Relaxed structures: C2/c ZrMo2O8(001) on Cmc21 Sr2Nb2O7(010)

1 cell of ZrMo2O8(001) on 2 of Sr2Nb2O7(010), with [1-10] along [10-1]; the film is strained by +0.9% and −0.4% in the plane and +0.0% along its normal. The learned potential PET-MAD placed the film on the substrate, for up to three pairs of terminations. DFT then relaxed up to 6 Å on each side of the interface, with the rest of the substrate held and the rest of the film rigid, and the same atoms of each slab alone.

The strained slab of C2/c ZrMo2O8(001) alone (12 Mo, 48 O and 6 Zr atoms), relaxed in r2SCAN+rVV10:
66
Lattice="3.9609 5.7132 0 -3.9609 5.7132 0 0 0 32" pbc="T T F"
O 3.066 5.027 6.877
O -0.619 2.284 7.057
O -2.017 4.906 7.688
O 0.684 8.237 7.784
O -1.986 7.906 7.891
Mo -1.756 3.172 8.149
Mo 2.369 3.964 8.12
Zr -3.453 6.419 8.119
O 0.822 4.551 8.482
O -0.422 10.469 9.327
O -0.815 1.751 9.36
O -2.072 3.564 10.093
O -2.532 6.281 10.147
O 0.221 6.278 10.738
O -1.085 8.658 10.961
Mo -1.215 2.078 11.247
Mo -1.232 6.917 11.297
Zr 0.376 10.2 11.294
O 2.896 6.051 11.566
O 0.236 2.693 11.835
O 1.38 8.469 12.322
O -2.14 5.511 12.463
O -0.812 7.243 13.228
O -0.359 9.996 13.36
O 0.849 4.412 13.836
O 2.157 6.75 14.187
Mo -1.696 5.783 14.375
Zr 0.638 8.224 14.419
Mo 2.287 4.998 14.469
O -1.819 4.04 14.666
O -3.119 6.443 14.981
O -0.362 6.491 15.476
O -0.8 9.243 15.613
O 1.834 5.266 16.382
O 1.381 8.01 16.517
O 0.174 2.34 17.023
O -1.121 4.745 17.324
Mo -1.26 9.504 17.526
Mo -1.248 3.004 17.624
Zr 0.386 6.276 17.57
O -1.138 7.751 17.803
O 0.174 10.082 18.175
O 1.38 4.505 18.63
O 1.821 7.26 18.771
O -0.812 3.279 19.536
O -0.359 6.032 19.668
O -3.165 6.098 20.142
O -1.867 8.456 20.443
Zr 0.623 4.3 20.7
Mo -1.723 6.716 20.745
Mo 2.247 7.571 20.704
O 2.117 5.829 21.032
O 0.804 8.207 21.286
O -0.404 2.5 21.845
O -0.869 5.223 21.904
O -2.126 7.026 22.634
O 1.41 4.035 22.679
O 0.161 9.935 23.517
Zr 0.52 2.361 23.875
Mo 2.585 4.824 23.889
Mo -1.189 5.601 23.855
O 2.991 6.597 24.133
O 0.34 6.231 24.222
O -0.948 3.867 24.312
O -2.331 6.494 24.938
O 1.883 3.742 25.121
